Relaxed surfaces of PdSbTe (P213)

Miller indices refer to the conventional cell with roughly a = 6.5 Å. A slab's termination, or an adsorbate's site, needn't be the most stable one. Unless it was free, the lattice is the bulk crystal's, which may come from another functional.

A (100) slab with O added as an adsorbate (OPd8Sb8Te8), relaxed in RPBE with the first 12 atoms held:
25
Lattice="6.7002 0 0 0 6.7002 0 0 0 26.0229" pbc="T T F"
Te 0.671 2.56 5.889
Sb 3.902 4.039 5.964
Pd 4.907 1.734 6.921
Pd 1.578 4.966 6.903
Sb 2.402 0.85 7.449
Te 5.728 5.82 7.412
Sb 6.023 2.535 9.282
Te 2.683 4.137 9.289
Pd 1.79 1.638 10.062
Pd 5.204 5 10.135
Te 4.329 0.835 10.942
Sb 0.986 5.844 10.905
Te 0.988 2.49 12.569
Sb 4.341 4.21 12.623
Pd 5.16 1.696 13.437
Pd 1.829 5.037 13.396
Sb 2.707 0.807 14.247
Te 6.023 5.885 14.273
Sb 5.814 2.391 16.025
Te 2.381 4.068 16.014
Pd 1.666 1.582 16.643
Pd 4.92 4.869 16.624
Te 4.126 0.663 17.564
O 0.886 0.219 18.015
Sb 0.464 5.034 18.02

A (100) slab with CO added as an adsorbate (COPd8Sb8Te8), relaxed in RPBE with the first 12 atoms held:
26
Lattice="6.7002 0 0 0 6.7002 0 0 0 26.0229" pbc="T T F"
Te 0.671 2.56 5.889
Sb 3.902 4.039 5.964
Pd 4.907 1.734 6.921
Pd 1.578 4.966 6.903
Sb 2.402 0.85 7.449
Te 5.728 5.82 7.412
Sb 6.023 2.535 9.282
Te 2.683 4.137 9.289
Pd 1.79 1.638 10.062
Pd 5.204 5 10.135
Te 4.329 0.835 10.942
Sb 0.986 5.844 10.905
Te 0.977 2.511 12.575
Sb 4.324 4.188 12.612
Pd 1.841 5.049 13.395
Pd 5.142 1.685 13.461
Sb 2.668 0.814 14.205
Te 5.99 5.856 14.364
Sb 5.905 2.481 15.977
Te 2.504 4.304 16.057
Pd 1.719 1.726 16.592
Pd 5.136 5.081 16.876
Sb 0.914 6.134 17.635
Te 4.156 1.002 17.709
C 4.995 4.474 18.741
O 4.924 4.254 19.869

A (100) slab with CO added as an adsorbate (COPd8Sb8Te8), relaxed in RPBE with the first 12 atoms held:
26
Lattice="6.7002 0 0 0 6.7002 0 0 0 26.0229" pbc="T T F"
Te 0.671 2.56 5.889
Sb 3.902 4.039 5.964
Pd 4.907 1.734 6.921
Pd 1.578 4.966 6.903
Sb 2.402 0.85 7.449
Te 5.728 5.82 7.412
Sb 6.023 2.535 9.282
Te 2.683 4.137 9.289
Pd 1.79 1.638 10.062
Pd 5.204 5 10.135
Te 4.329 0.835 10.942
Sb 0.986 5.844 10.905
Te 0.982 2.51 12.583
Sb 4.339 4.207 12.618
Pd 1.852 5.047 13.386
Pd 5.143 1.711 13.458
Sb 2.676 0.809 14.245
Te 6.032 5.911 14.237
Sb 5.752 2.497 16.072
Te 2.376 4.229 16.108
Pd 1.555 1.611 16.603
Pd 4.93 5.079 16.619
Te 4.024 0.788 17.633
Sb 0.552 6.006 17.565
C 6.077 5.254 22.073
O 0.068 4.507 22.589
